Relaxed crystal structures

MnInOF3 (Amm2), relaxed in r2SCAN+U:
{"group": "Amm2", "cell": {"a": 3.336, "b": 7.056, "c": 6.88}, "sites": [["Mn", "2a", 0, 0, 0], ["In", "2b", 0.5, 0, 0.4612], ["O", "2a", 0, 0, 0.2924], ["F", "2a", 0, 0, 0.6844], ["F", "4e", 0.5, 0.1956, 0.9903]]}
